Relaxed structures: P63mc MoN(10-10) on I4/mmm Pt2Si(100)

2 cells of MoN(10-10) on 3 of Pt2Si(100), with [1-210] along [001]; the film is strained by +4.8% and +3.9% in the plane and −2.8% along its normal. The learned potential PET-MAD placed the film on the substrate, for up to three pairs of terminations. DFT then relaxed up to 6 Å on each side of the interface, with the rest of the substrate held and the rest of the film rigid, and the same atoms of each slab alone.

The interface (48 Mo, 48 N, 36 Pt and 18 Si atoms), relaxed in r2SCAN+rVV10:
150
Lattice="0 5.9544 0 -11.8137 0 0 0 0 38.4" pbc="T T F"
Si -9.845 2.977 6.782
Si -5.907 2.977 6.782
Si -1.97 2.977 6.782
Pt -7.878 1.571 6.854
Pt -3.94 1.571 6.854
Pt -0.002 1.571 6.854
Pt -7.878 4.379 6.86
Pt -3.94 4.379 6.86
Pt -0.002 4.379 6.86
Si -7.876 0.001 8.676
Si -3.938 0.001 8.676
Si 0 0.001 8.676
Pt -9.845 1.473 8.797
Pt -5.907 1.473 8.797
Pt -1.969 1.473 8.797
Pt -9.846 4.484 8.799
Pt -5.908 4.484 8.799
Pt -1.97 4.484 8.799
Pt -7.876 1.482 10.737
Pt -3.938 1.482 10.737
Pt 0 1.482 10.737
Si -9.844 2.978 10.729
Si -5.906 2.978 10.729
Si -1.968 2.978 10.729
Pt -7.876 4.475 10.737
Pt -3.938 4.475 10.737
Pt 0 4.475 10.737
Si -7.859 0.004 12.706
Si -3.956 0.008 12.702
Pt -9.852 1.487 12.699
Pt -5.902 1.516 12.711
Pt -1.972 1.485 12.699
Pt -9.837 4.471 12.706
Pt -5.916 4.46 12.712
Pt -1.965 4.471 12.701
Si 0.001 5.953 12.696
Pt -7.869 1.551 14.635
Pt -3.943 4.437 14.636
Pt -3.949 1.549 14.656
Pt -0.01 1.473 14.66
Si -9.871 2.976 14.679
Si -1.939 2.974 14.676
Pt -11.805 4.473 14.659
Pt -7.867 4.456 14.68
Si -5.911 3.007 14.812
Si -3.987 0.024 16.456
Si -7.832 0.073 16.486
Pt -9.927 1.49 16.637
Pt -1.929 1.459 16.648
Pt -1.911 4.415 16.637
Pt -9.879 4.437 16.658
Si -0.002 5.921 16.654
Pt -5.923 1.612 16.818
Pt -5.881 4.559 16.79
N -3.034 1.415 18.432
N -8.791 4.37 18.436
N -2.872 4.36 18.445
N -8.968 1.446 18.455
Mo -7.382 0.043 19.046
Mo -1.518 0.092 19.119
Mo -7.395 2.729 19.086
Mo -4.428 3.08 19.074
Mo -10.303 5.73 19.137
Mo -4.445 5.735 19.071
Mo -1.557 2.759 19.173
Mo -10.272 3.067 19.161
N -11.732 1.431 19.706
N -0.097 4.372 19.708
N -5.839 1.418 19.794
N -5.993 4.37 19.786
N -8.918 2.917 20.687
N -2.98 2.863 20.671
N -8.807 5.867 20.658
N -2.951 5.856 20.664
Mo -4.477 1.322 21.437
Mo -1.496 1.438 21.388
Mo -7.404 1.509 21.356
Mo -7.347 4.276 21.432
Mo -10.323 4.443 21.392
Mo -4.41 4.406 21.363
Mo -10.367 1.364 21.462
Mo -1.454 4.322 21.464
N -11.797 2.886 22.202
N -5.886 2.878 22.207
N -5.973 5.862 22.199
N -0.041 5.863 22.208
N -8.772 1.407 23.064
N -2.844 1.398 23.076
N -8.982 4.388 23.08
N -3.062 4.378 23.068
Mo -10.356 0.068 23.843
Mo -4.449 0.068 23.843
Mo -7.371 3.053 23.837
Mo -1.464 3.053 23.837
Mo -7.402 5.723 23.847
Mo -1.496 5.723 23.847
Mo -10.326 2.737 23.853
Mo -4.419 2.737 23.853
N -6.041 1.414 24.623
N -0.134 1.414 24.623
N -11.696 4.393 24.612
N -5.789 4.393 24.612
N -8.837 2.885 25.49
N -2.93 2.885 25.49
N -8.939 5.873 25.495
N -3.032 5.873 25.495
Mo -10.401 1.489 26.151
Mo -4.494 1.489 26.151
Mo -7.363 4.467 26.152
Mo -1.456 4.467 26.152
Mo -7.449 1.326 26.365
Mo -1.542 1.326 26.365
Mo -10.316 4.295 26.362
Mo -4.41 4.295 26.362
N -5.982 2.898 27.042
N -0.075 2.898 27.042
N -11.79 5.874 27.043
N -5.883 5.874 27.043
N -8.982 1.399 27.922
N -3.075 1.399 27.922
N -8.781 4.374 27.917
N -2.875 4.374 27.917
Mo -7.415 0.032 28.664
Mo -1.508 0.032 28.664
Mo -7.454 2.782 28.697
Mo -1.548 2.782 28.697
Mo -10.345 3.007 28.667
Mo -4.438 3.007 28.667
Mo -10.304 5.756 28.702
Mo -4.397 5.756 28.702
N -11.752 1.401 29.406
N -5.845 1.401 29.406
N -6.01 4.38 29.405
N -0.103 4.38 29.405
N -8.908 2.884 30.543
N -3.001 2.884 30.543
N -8.866 5.862 30.538
N -2.959 5.862 30.538
Mo -7.311 1.444 30.905
Mo -1.404 1.444 30.905
Mo -10.454 4.424 30.907
Mo -4.547 4.424 30.907
Mo -10.531 1.286 30.991
Mo -4.624 1.286 30.991
Mo -7.229 4.257 30.994
Mo -1.322 4.257 30.994
N -11.777 2.86 31.66
N -5.87 2.86 31.66
N -5.99 5.838 31.661
N -0.083 5.838 31.661

The strained slab of P63mc MoN(10-10) alone (48 Mo and 48 N atoms), relaxed in r2SCAN+rVV10:
96
Lattice="0 5.9544 0 -11.8137 0 0 0 0 26.88" pbc="T T F"
N -8.903 1.41 6.846
N -2.996 1.41 6.845
N -8.836 4.388 6.846
N -2.929 4.388 6.846
Mo -7.514 0.061 7.556
Mo -1.607 0.061 7.556
Mo -7.495 2.796 7.566
Mo -1.587 2.796 7.566
Mo -10.226 3.037 7.557
Mo -4.319 3.037 7.557
Mo -10.245 5.771 7.567
Mo -4.338 5.771 7.567
N -11.769 1.414 7.939
N -5.862 1.414 7.939
N -5.97 4.391 7.94
N -0.064 4.391 7.94
N -8.879 2.88 9.09
N -2.973 2.88 9.091
N -8.861 5.857 9.09
N -2.954 5.857 9.09
Mo -10.381 1.378 9.814
Mo -7.385 1.416 9.77
Mo -4.474 1.377 9.814
Mo -1.478 1.416 9.77
Mo -10.352 4.393 9.772
Mo -7.354 4.353 9.815
Mo -4.445 4.393 9.772
Mo -1.447 4.353 9.815
N -11.808 2.881 10.579
N -5.901 2.881 10.579
N -5.934 5.858 10.579
N -0.027 5.858 10.579
N -8.759 1.415 11.44
N -2.852 1.415 11.44
N -8.978 4.392 11.442
N -3.071 4.392 11.442
Mo -10.355 0.086 12.23
Mo -4.448 0.086 12.23
Mo -10.325 2.755 12.24
Mo -4.418 2.755 12.24
Mo -7.37 3.072 12.224
Mo -1.463 3.072 12.224
Mo -7.401 5.741 12.234
Mo -1.494 5.741 12.234
N -6.039 1.432 13.01
N -0.133 1.432 13.01
N -11.695 4.412 12.999
N -5.788 4.412 12.999
N -8.835 2.903 13.877
N -2.929 2.903 13.877
N -8.937 5.891 13.882
N -3.031 5.891 13.882
Mo -10.4 1.508 14.538
Mo -4.493 1.508 14.538
Mo -7.362 4.486 14.539
Mo -1.455 4.486 14.539
Mo -10.315 4.313 14.749
Mo -4.408 4.313 14.749
Mo -7.448 1.344 14.752
Mo -1.541 1.344 14.752
N -5.981 2.916 15.429
N -0.074 2.916 15.429
N -11.789 5.892 15.43
N -5.882 5.892 15.43
N -8.981 1.417 16.31
N -3.074 1.417 16.31
N -8.78 4.392 16.305
N -2.873 4.392 16.305
Mo -7.414 0.05 17.051
Mo -1.507 0.05 17.051
Mo -7.453 2.8 17.084
Mo -1.546 2.8 17.084
Mo -10.343 3.025 17.054
Mo -4.437 3.025 17.054
Mo -10.303 5.774 17.089
Mo -4.396 5.774 17.089
N -11.751 1.42 17.793
N -5.844 1.42 17.793
N -6.009 4.398 17.792
N -0.102 4.398 17.792
N -8.907 2.902 18.93
N -3 2.902 18.93
N -8.865 5.88 18.925
N -2.958 5.88 18.925
Mo -7.309 1.462 19.292
Mo -1.403 1.462 19.292
Mo -10.453 4.442 19.294
Mo -4.546 4.442 19.294
Mo -10.529 1.304 19.378
Mo -4.622 1.304 19.378
Mo -7.227 4.275 19.381
Mo -1.321 4.275 19.381
N -11.776 2.878 20.047
N -5.869 2.878 20.047
N -5.989 5.856 20.048
N -0.082 5.856 20.048

The interface (48 Mo, 48 N, 36 Pt and 18 Si atoms), relaxed in r2SCAN+rVV10:
150
Lattice="0 5.9544 0 -11.8137 0 0 0 0 38.4" pbc="T T F"
Si -9.845 2.977 6.781
Si -5.907 2.977 6.781
Si -1.97 2.977 6.781
Pt -7.878 1.571 6.853
Pt -3.94 1.571 6.853
Pt -0.002 1.571 6.853
Pt -7.878 4.379 6.858
Pt -3.94 4.379 6.858
Pt -0.002 4.379 6.858
Si -7.876 0.001 8.675
Si -3.938 0.001 8.675
Si 0 0.001 8.675
Pt -9.845 1.473 8.796
Pt -5.907 1.473 8.796
Pt -1.969 1.473 8.796
Pt -9.846 4.484 8.797
Pt -5.908 4.484 8.797
Pt -1.97 4.484 8.797
Pt -7.876 1.482 10.736
Pt -3.938 1.482 10.736
Pt 0 1.482 10.736
Si -9.844 2.978 10.727
Si -5.906 2.978 10.727
Si -1.968 2.978 10.727
Pt -7.876 4.475 10.736
Pt -3.938 4.475 10.736
Pt 0 4.475 10.736
Si -3.923 0.007 12.704
Si -0.019 0.011 12.702
Pt -9.846 1.485 12.695
Pt -5.913 1.488 12.698
Pt -1.966 1.521 12.71
Pt -9.843 4.472 12.701
Pt -5.901 4.47 12.705
Pt -1.977 4.465 12.71
Si -7.874 5.951 12.694
Pt -3.928 1.554 14.639
Pt -0.012 1.566 14.646
Pt -0.005 4.45 14.641
Pt -7.884 1.467 14.658
Si -9.813 2.973 14.671
Si -5.932 2.972 14.68
Pt -7.869 4.471 14.658
Pt -3.932 4.467 14.678
Si -1.977 3.022 14.809
Si -3.899 0.082 16.49
Si -0.054 0.06 16.453
Pt -9.803 1.436 16.636
Pt -5.997 1.471 16.638
Pt -9.788 4.397 16.638
Pt -5.952 4.409 16.66
Si -7.877 5.9 16.666
Pt -1.984 1.665 16.825
Pt -1.936 4.605 16.781
N -10.907 1.361 18.428
N -10.766 4.313 18.433
N -4.866 4.327 18.442
N -5.033 1.409 18.458
Mo -0.5 3.035 19.044
Mo -3.449 5.947 19.009
Mo -9.392 0.045 19.09
Mo -3.464 2.704 19.097
Mo -6.33 3.022 19.145
Mo -0.501 5.682 19.08
Mo -9.445 2.74 19.188
Mo -6.366 5.731 19.159
N -7.809 1.393 19.709
N -7.968 4.327 19.716
N -1.914 1.371 19.793
N -2.054 4.329 19.783
N -10.907 2.797 20.674
N -5.01 2.847 20.702
N -10.785 5.792 20.672
N -4.831 5.803 20.668
Mo -0.533 1.192 21.403
Mo -6.431 1.264 21.427
Mo -9.371 1.389 21.401
Mo -3.455 1.455 21.383
Mo -9.339 4.217 21.434
Mo -3.418 4.179 21.396
Mo -6.402 4.378 21.402
Mo -0.486 4.38 21.388
N -7.799 2.816 22.196
N -1.884 2.814 22.194
N -7.979 5.792 22.198
N -2.091 5.793 22.191
N -10.784 1.348 23.07
N -4.889 1.359 23.072
N -10.908 4.327 23.07
N -5.014 4.335 23.081
Mo -9.329 2.934 23.744
Mo -3.422 2.934 23.744
Mo -6.46 5.91 23.743
Mo -0.553 5.91 23.743
Mo -6.376 2.762 23.954
Mo -0.469 2.762 23.954
Mo -9.415 5.747 23.957
Mo -3.508 5.747 23.957
N -7.953 1.359 24.615
N -2.046 1.359 24.615
N -7.845 4.349 24.615
N -1.939 4.349 24.615
N -10.708 2.841 25.491
N -4.802 2.841 25.491
N -10.962 5.817 25.491
N -5.055 5.817 25.491
Mo -9.369 1.212 26.265
Mo -3.462 1.212 26.265
Mo -6.415 1.512 26.26
Mo -0.508 1.512 26.26
Mo -6.385 4.181 26.271
Mo -0.478 4.181 26.271
Mo -9.337 4.497 26.254
Mo -3.43 4.497 26.254
N -7.984 2.857 27.046
N -2.077 2.857 27.046
N -7.782 5.834 27.046
N -1.875 5.834 27.046
N -10.893 1.361 27.921
N -4.986 1.361 27.921
N -10.784 4.335 27.919
N -4.877 4.335 27.919
Mo -6.405 2.932 28.643
Mo -0.498 2.932 28.643
Mo -9.356 5.913 28.64
Mo -3.45 5.913 28.64
Mo -9.42 2.779 28.738
Mo -3.513 2.779 28.738
Mo -6.34 5.751 28.741
Mo -0.433 5.751 28.741
N -7.835 1.359 29.407
N -1.929 1.359 29.407
N -7.931 4.339 29.406
N -2.024 4.339 29.406
N -10.876 2.837 30.53
N -4.969 2.837 30.53
N -10.806 5.815 30.525
N -4.899 5.815 30.525
Mo -9.239 1.431 30.933
Mo -3.332 1.431 30.933
Mo -6.53 4.412 30.934
Mo -0.624 4.412 30.934
Mo -6.555 1.23 30.959
Mo -0.648 1.23 30.959
Mo -9.212 4.203 30.957
Mo -3.305 4.203 30.957
N -7.808 2.83 31.656
N -1.901 2.83 31.656
N -7.963 5.805 31.66
N -2.056 5.805 31.66

The strained slab of P63mc MoN(10-10) alone (48 Mo and 48 N atoms), relaxed in r2SCAN+rVV10:
96
Lattice="0 5.9544 0 -11.8137 0 0 0 0 26.88" pbc="T T F"
N -10.886 1.349 6.845
N -4.979 1.349 6.845
N -10.805 4.327 6.844
N -4.898 4.327 6.844
Mo -9.508 0.06 7.532
Mo -3.601 0.06 7.532
Mo -6.276 3.037 7.532
Mo -0.369 3.037 7.532
Mo -9.435 2.779 7.581
Mo -3.529 2.779 7.58
Mo -6.348 5.756 7.58
Mo -0.441 5.756 7.58
N -7.826 1.364 7.955
N -1.919 1.364 7.955
N -7.957 4.34 7.957
N -2.05 4.34 7.957
N -10.901 2.78 9.09
N -4.994 2.78 9.09
N -10.787 5.757 9.09
N -4.881 5.757 9.09
Mo -6.453 1.233 9.808
Mo -0.546 1.233 9.808
Mo -9.371 1.354 9.786
Mo -3.464 1.354 9.786
Mo -9.332 4.211 9.807
Mo -3.426 4.211 9.807
Mo -6.414 4.331 9.787
Mo -0.507 4.331 9.787
N -7.794 2.789 10.579
N -1.887 2.789 10.579
N -7.986 5.767 10.577
N -2.079 5.767 10.577
N -10.791 1.353 11.439
N -4.884 1.353 11.439
N -10.906 4.33 11.44
N -4.999 4.33 11.44
Mo -9.328 2.944 12.133
Mo -3.422 2.944 12.133
Mo -6.459 5.92 12.131
Mo -0.552 5.92 12.131
Mo -6.375 2.771 12.342
Mo -0.468 2.771 12.342
Mo -9.414 5.757 12.346
Mo -3.508 5.757 12.346
N -7.952 1.369 13.004
N -2.045 1.369 13.004
N -7.845 4.359 13.003
N -1.938 4.359 13.003
N -10.708 2.851 13.879
N -4.801 2.851 13.879
N -10.961 5.827 13.88
N -5.054 5.827 13.88
Mo -6.415 1.521 14.649
Mo -0.508 1.521 14.649
Mo -9.336 4.507 14.643
Mo -3.43 4.507 14.643
Mo -9.368 1.222 14.653
Mo -3.461 1.222 14.653
Mo -6.385 4.19 14.659
Mo -0.478 4.19 14.659
N -7.983 2.866 15.435
N -2.077 2.866 15.435
N -7.782 5.844 15.434
N -1.875 5.844 15.434
N -10.892 1.37 16.309
N -4.985 1.37 16.309
N -10.783 4.344 16.308
N -4.876 4.344 16.308
Mo -6.404 2.942 17.032
Mo -0.497 2.942 17.032
Mo -9.356 5.923 17.029
Mo -3.449 5.923 17.029
Mo -9.419 2.788 17.126
Mo -3.512 2.788 17.126
Mo -6.34 5.761 17.129
Mo -0.433 5.761 17.129
N -7.835 1.369 17.796
N -1.928 1.369 17.796
N -7.931 4.349 17.794
N -2.024 4.349 17.794
N -10.875 2.846 18.918
N -4.968 2.846 18.918
N -10.805 5.825 18.913
N -4.899 5.825 18.913
Mo -6.554 1.24 19.348
Mo -0.647 1.24 19.348
Mo -9.238 1.441 19.322
Mo -3.331 1.441 19.322
Mo -9.211 4.213 19.346
Mo -3.304 4.213 19.346
Mo -6.53 4.422 19.323
Mo -0.623 4.422 19.323
N -7.807 2.84 20.044
N -1.901 2.84 20.044
N -7.963 5.815 20.049
N -2.056 5.815 20.049
